Relaxed crystal structures

HgO2 (C2/m), relaxed in r2SCAN+rVV10:
{"group": "C2/m", "cell": {"a": 4.689, "b": 4.913, "c": 4.094, "beta": 115.07}, "sites": [["Hg", "2a", 0, 0, 0], ["O", "4i", 0.4795, 0, 0.3129]]}

HgVO3 (P-1), relaxed in r2SCAN+rVV10:
{"group": "P-1", "cell": {"a": 3.586, "b": 4.174, "c": 9.379, "alpha": 86.33, "beta": 78.13, "gamma": 89.6}, "sites": [["Hg", "2i", 0.3563, 0.3146, 0.423], ["V", "2i", 0.1742, 0.0954, 0.127], ["O", "2i", 0.2976, 0.0017, 0.9127], ["O", "2i", 0.1754, 0.4776, 0.1276], ["O", "2i", 0.0935, 0.9794, 0.3145]]}

Hg2B2O5 (P21/m), relaxed in r2SCAN+rVV10:
{"group": "P2_1/m", "cell": {"a": 6.03, "b": 12.774, "c": 3.578, "beta": 118.49}, "sites": [["Hg", "4f", 0.8143, 0.1145, -0.0125], ["B", "4f", 0.3008, 0.1532, 0.9415], ["O", "4f", 0.1209, 0.0837, 0.9101], ["O", "4f", 0.5468, 0.1245, 0.1713], ["O", "2e", 0.2213, 0.25, 0.741]]}

Hg2B2O5 (C2/c), relaxed in r2SCAN+rVV10:
{"group": "C2/c", "cell": {"a": 12.918, "b": 3.579, "c": 10.809, "beta": 108.64}, "sites": [["Hg", "8f", 0.1389, -0.0253, 0.0473], ["B", "8f", 0.0979, 0.2663, 0.279], ["O", "8f", 0.1422, 0.3597, 0.1846], ["O", "8f", 0.1504, 0.3793, 0.4046], ["O", "4e", 0, 0.0658, 0.25]]}

Hg2B2O5 (C2/c), relaxed in r2SCAN+rVV10:
{"group": "C2/c", "cell": {"a": 7.127, "b": 10.249, "c": 9.215, "beta": 131.16}, "sites": [["Hg", "8f", 0.2488, 0.0764, 0.4775], ["B", "8f", 0.1449, 0.8479, 0.2206], ["O", "8f", 0.2737, 0.9618, 0.3107], ["O", "8f", 0.161, 0.7949, 0.0932], ["O", "4e", 0, 0.7874, 0.25]]}

Hg2WO4 (P2/c), relaxed in r2SCAN+rVV10:
{"group": "P2/c", "cell": {"a": 6.372, "b": 4.931, "c": 8.325, "beta": 90.29}, "sites": [["Hg", "4g", 0.1969, 0.0357, 0.9893], ["W", "2f", 0.5, 0.532, 0.25], ["O", "4g", 0.4987, 0.2437, 0.9233], ["O", "4g", 0.2731, 0.6695, 0.7475]]}

HgO (P3121), relaxed in r2SCAN+rVV10:
{"group": "P3_121", "cell": {"a": 3.567, "c": 8.732}, "sites": [["Hg", "3a", 0.7574, 0, "1/3"], ["O", "3b", 0.4629, 0, "5/6"]]}
